Relaxed point defects in SbS2 (C2/m)

Each is one defect in a periodic cell, named by the atoms that it adds and removes. Nearby atoms may have rearranged, and its site needn't be the most stable one. Unless it was free, the lattice is the bulk crystal's, which may come from another functional.

Sb in place of one S atom (S31Sb17, charge -1), loosely relaxed in r2SCAN+rVV10:
48
Lattice="7.6506 -5.8647 0.0539 -1.0996 1.9549 -9.6104 7.6506 9.7745 0.0539" pbc="T T T"
S 5.658 -1.965 -9.02
S 5.617 5.82 -8.998
S 5.672 9.729 -9.001
Sb 8.87 0.066 -8.909
Sb 1.179 1.962 -8.92
Sb 8.89 3.902 -8.844
Sb 8.883 7.786 -8.833
Sb 5.616 1.907 -8.661
S 2.93 -0.022 -8.21
S 2.88 3.99 -8.196
S 10.649 1.974 -8.116
S 10.678 5.9 -8.105
S 7.514 9.772 -6.155
S 7.52 -1.913 -6.142
S 7.532 1.963 -6.053
S 7.512 5.863 -6.141
Sb 5.695 0.03 -5.554
Sb 5.686 3.911 -5.557
Sb 13.307 5.896 -5.558
Sb 5.67 7.828 -5.601
S 2.416 1.942 -5.287
S 10.062 -0.002 -5.151
S 10.049 3.861 -5.179
S 10.057 7.785 -5.222
S 4.209 -1.963 -4.283
S 4.205 1.994 -4.268
S 4.236 5.906 -4.257
S 11.88 3.955 -4.246
Sb 0.934 -0.014 -3.987
Sb 8.606 -1.977 -3.921
Sb 8.596 5.838 -3.921
Sb 8.578 1.936 -3.8
S 6.737 -3.93 -3.398
S 6.746 7.826 -3.382
S 6.753 -0.011 -3.312
S 6.755 3.903 -3.321
S 3.495 3.964 -1.491
S 3.485 -0.02 -1.445
S 11.209 1.978 -1.379
S 11.098 5.716 -1.397
Sb 5.329 -1.944 -0.706
Sb 5.309 1.861 -0.658
Sb 12.916 3.901 -0.684
Sb 5.258 5.807 -0.74
S 8.466 -3.881 -0.575
S 8.626 0.146 -0.591
S 8.439 3.928 -0.529
S 8.483 7.827 -0.549

Sb in place of one S atom (S31Sb17, charge +1), loosely relaxed in r2SCAN+rVV10:
48
Lattice="7.6506 -5.8647 0.0539 -1.0996 1.9549 -9.6104 7.6506 9.7745 0.0539" pbc="T T T"
S 5.7 -1.223 -9.013
S 5.656 5.709 -8.978
S 5.726 9.73 -8.969
Sb 8.811 7.772 -8.877
Sb 1.192 2.002 -8.849
Sb 9.013 0.071 -8.713
Sb 5.548 1.45 -8.731
Sb 9.003 3.919 -8.629
S 2.894 0.032 -8.402
S 3.086 3.747 -8.191
S 10.699 5.96 -8.077
S 10.812 1.972 -8.029
S 7.505 5.85 -6.155
S 7.49 9.806 -6.153
S 7.483 -1.928 -6.138
S 7.493 1.912 -6.103
Sb 5.645 7.839 -5.599
Sb 5.67 0.026 -5.488
Sb 5.633 3.97 -5.532
Sb 13.307 5.867 -5.532
S 2.411 1.863 -5.295
S 10.062 -0.075 -5.248
S 10.045 3.904 -5.219
S 10.032 7.82 -5.235
S 4.162 -1.96 -4.257
S 4.19 2.029 -4.263
S 11.862 3.888 -4.251
S 4.198 5.909 -4.281
Sb 0.913 -0.043 -3.988
Sb 8.609 -2.021 -3.942
Sb 8.625 1.919 -3.907
Sb 8.587 5.867 -3.946
S 6.728 -3.893 -3.368
S 6.708 7.808 -3.377
S 6.794 -0.018 -3.292
S 6.772 3.864 -3.343
S 3.269 0.183 -1.528
S 11.016 5.629 -1.465
S 3.634 3.924 -1.368
S 11.262 1.939 -1.277
Sb 4.974 -1.834 -1.136
Sb 5.166 1.969 -0.84
Sb 12.807 3.833 -0.713
Sb 5.471 5.832 -0.629
S 8.503 7.812 -0.559
S 8.481 -3.6 -0.496
S 8.509 3.738 -0.456
S 8.731 -0.04 -0.413

Sb in place of one S atom (S31Sb17, charge +3), loosely relaxed in r2SCAN+rVV10:
48
Lattice="7.6506 -5.8647 0.0539 -1.0996 1.9549 -9.6104 7.6506 9.7745 0.0539" pbc="T T T"
S 5.662 5.917 -9.054
S 5.728 -1.975 -9.03
S 5.753 1.9 -9.03
S 5.822 9.554 -8.955
Sb 8.931 0.095 -8.795
Sb 1.322 2.088 -8.773
Sb 8.994 4.021 -8.801
Sb 8.683 7.945 -8.383
S 10.625 6.082 -8.254
S 3.095 3.973 -8.15
S 3.007 -0.058 -8.147
S 10.702 2.049 -8.143
S 7.357 5.951 -6.199
S 7.462 -1.96 -6.145
S 7.42 1.811 -6.11
S 7.488 9.765 -6.097
Sb 5.492 3.849 -5.565
Sb 13.416 5.878 -5.621
Sb 5.636 7.712 -5.56
Sb 5.679 0.049 -5.493
S 2.374 1.859 -5.285
S 10.003 0.02 -5.249
S 9.848 3.913 -5.229
S 9.987 7.714 -5.097
S 4.151 5.801 -4.304
S 4.148 2.005 -4.245
S 11.605 4.04 -4.138
S 4.077 -2.167 -4.04
Sb 8.605 -2.006 -3.934
Sb 0.941 -0.035 -3.911
Sb 8.556 1.881 -3.878
Sb 8.37 5.822 -3.891
S 6.761 -3.915 -3.406
S 6.645 3.843 -3.379
S 6.735 -0.073 -3.283
S 6.641 7.874 -3.313
Sb 11.217 5.696 -2.286
S 3.575 -0.012 -1.35
S 11.236 2.041 -1.367
S 3.55 3.886 -1.42
Sb 5.287 2.022 -0.766
Sb 5.326 5.854 -0.773
Sb 13.134 3.875 -0.687
Sb 5.4 -1.827 -0.614
S 8.579 0.007 -0.553
S 8.578 -3.894 -0.516
S 8.568 4.14 -0.429
S 8.686 7.771 -0.405

Sb in place of one S atom (S31Sb17, atomic moments summing to 0.6 μB), loosely relaxed in r2SCAN+rVV10:
48
Lattice="7.6506 -5.8647 0.0539 -1.0996 1.9549 -9.6104 7.6506 9.7745 0.0539" pbc="T T T"
S 5.635 -1.818 -9.057
S 5.651 5.705 -9.004
S 5.695 9.736 -8.987
Sb 1.16 1.963 -8.922
Sb 8.911 0.035 -8.801
Sb 8.868 7.776 -8.831
Sb 5.567 1.873 -8.693
Sb 8.965 3.903 -8.724
S 2.908 0.003 -8.279
S 2.951 3.88 -8.207
S 10.732 1.919 -8.066
S 10.706 5.932 -8.082
S 7.493 -1.91 -6.155
S 7.504 5.869 -6.151
S 7.504 9.789 -6.151
S 7.512 1.952 -6.07
Sb 5.663 7.853 -5.594
Sb 5.684 0.032 -5.524
Sb 5.653 3.959 -5.548
Sb 13.294 5.898 -5.542
S 2.403 1.917 -5.292
S 10.065 -0.045 -5.208
S 10.048 3.889 -5.211
S 10.048 7.824 -5.229
S 4.191 -1.96 -4.274
S 4.193 2.024 -4.273
S 4.216 5.91 -4.268
S 11.864 3.937 -4.246
Sb 0.923 -0.009 -3.983
Sb 8.598 -1.98 -3.949
Sb 8.617 1.942 -3.85
Sb 8.595 5.876 -3.943
S 6.729 -3.903 -3.387
S 6.729 7.818 -3.374
S 6.77 0.007 -3.306
S 6.773 3.889 -3.338
S 3.412 0.028 -1.498
S 3.523 3.944 -1.428
S 11.081 5.688 -1.41
S 11.26 1.938 -1.3
Sb 5.217 -1.933 -0.849
Sb 5.186 1.939 -0.793
Sb 12.923 3.917 -0.673
Sb 5.34 5.85 -0.684
S 8.47 -3.785 -0.559
S 8.487 7.791 -0.56
S 8.671 0.086 -0.493
S 8.5 3.784 -0.486

Sb in place of one S atom (S31Sb17, charge +2, atomic moments summing to 0.6 μB), loosely relaxed in r2SCAN+rVV10:
48
Lattice="7.6506 -5.8647 0.0539 -1.0996 1.9549 -9.6104 7.6506 9.7745 0.0539" pbc="T T T"
S 5.712 9.761 -9.086
S 5.766 -2.078 -8.993
S 5.646 5.817 -9.008
S 5.764 2.02 -8.892
Sb 8.812 7.561 -8.897
Sb 1.335 1.798 -8.844
Sb 8.891 3.719 -8.801
Sb 8.932 -0.149 -8.726
S 3.02 -0.244 -8.27
S 10.695 1.929 -8.11
S 3.07 3.849 -8.129
S 10.587 5.846 -8.088
S 7.472 -1.991 -6.178
S 7.558 2.037 -6.079
S 7.387 6.059 -6.136
S 7.43 9.803 -6.129
Sb 5.667 0.135 -5.645
Sb 5.583 3.927 -5.581
Sb 13.322 5.988 -5.516
Sb 5.666 7.788 -5.523
S 2.401 1.905 -5.354
S 9.972 7.766 -5.257
S 10.004 0.13 -5.204
S 9.981 4.041 -4.962
S 4.137 -1.765 -4.381
S 4.188 1.976 -4.331
S 4.152 5.807 -4.269
Sb 8.579 -1.873 -3.966
Sb 0.947 0.084 -4.014
Sb 8.462 6.005 -3.856
Sb 8.542 1.997 -3.813
S 11.607 4.384 -3.761
S 6.774 -3.853 -3.358
S 6.706 -0.039 -3.404
S 6.677 3.987 -3.363
S 6.672 7.902 -3.278
Sb 11.132 6.13 -1.895
S 3.657 -0.118 -1.383
S 11.18 1.875 -1.355
S 3.513 3.817 -1.378
Sb 5.251 5.719 -0.776
Sb 5.325 1.91 -0.702
Sb 5.591 -1.921 -0.616
Sb 12.976 3.718 -0.573
S 8.445 3.768 -0.569
S 8.511 7.957 -0.631
S 8.614 -3.994 -0.484
S 8.544 -0.109 -0.485
